Relaxed structures: P63/mmc Hf(0001) on P63/mmc Zr(0001)

1 cell of Hf(0001) on 1 of Zr(0001), with [1-210] along [11-20]; the film is strained by +1.7% and +1.7% in the plane and −0.6% along its normal. The learned potential PET-MAD placed the film on the substrate, for up to three pairs of terminations. DFT then relaxed up to 6 Å on each side of the interface, with the rest of the substrate held and the rest of the film rigid, and the same atoms of each slab alone.

The slab of P63/mmc Zr(0001) alone (Zr5), relaxed in r2SCAN+rVV10:
5
Lattice="3.2363 0 0 -1.6182 2.8027 0 0 0 24" pbc="T T F"
Zr 1.607 0.934 6.963
Zr 0.001 1.866 9.39
Zr 1.618 0.934 11.998
Zr -0.012 1.876 14.622
Zr 1.597 0.944 17.031

The strained slab of P63/mmc Hf(0001) alone (Hf5), relaxed in r2SCAN+rVV10:
5
Lattice="3.2363 0 0 -1.6182 2.8027 0 0 0 23.04" pbc="T T F"
Hf 0.022 1.854 6.646
Hf 1.628 0.927 8.989
Hf 0.006 1.865 11.518
Hf 1.625 0.93 14.07
Hf 0.003 1.863 16.467
